Relaxed crystal structures

MgGe(BO3)2 (R-3), relaxed in HSE06:
{"group": "R-3", "cell": {"a": 4.568, "c": 14.444}, "sites": [["Mg", "3a", 0, 0, 0], ["Ge", "3b", 0, 0, 0.5], ["B", "6c", 0, 0, 0.2415], ["O", "18f", 0.2884, -0.0228, 0.2438]]}

GeSiO4 (Cmmm), relaxed in HSE06:
{"group": "Cmmm", "cell": {"a": 6.107, "b": 6.038, "c": 2.763}, "sites": [["Ge", "2a", 0, 0, 0], ["Si", "2c", 0.5, 0, 0.5], ["O", "4g", 0.314, 0, 0], ["O", "4j", 0, 0.2027, 0.5]]}

Be2GeO4 (I-42d), relaxed in HSE06:
{"group": "I-42d", "cell": {"a": 6.268, "c": 6.156}, "sites": [["Ge", "4b", 0, 0, 0.5], ["Be", "8d", 0.1155, 0.25, 0.125], ["O", "16e", 0.269, 0.4635, 0.1572]]}

MgBeGeO4 (Pnma), relaxed in HSE06:
{"group": "Pnma", "cell": {"a": 9.885, "b": 5.753, "c": 4.524}, "sites": [["Ge", "4a", 0, 0, 0], ["Mg", "4c", 0.2742, 0.25, 0.9824], ["Be", "4c", 0.089, 0.25, 0.4168], ["O", "4c", 0.0807, 0.25, 0.7674], ["O", "4c", 0.4346, 0.25, 0.267], ["O", "8d", 0.1484, 0.0226, 0.2472]]}

LiAlGeO4 (Imma), relaxed in HSE06:
{"group": "Imma", "cell": {"a": 5.671, "b": 5.711, "c": 8.026}, "sites": [["Ge", "4a", 0, 0, 0], ["Al", "4d", 0.25, 0.25, 0.75], ["Li", "4e", 0, 0.25, 0.3668], ["O", "8h", 0, -0.0278, 0.2329], ["O", "8i", 0.2247, 0.25, -0.0101]]}
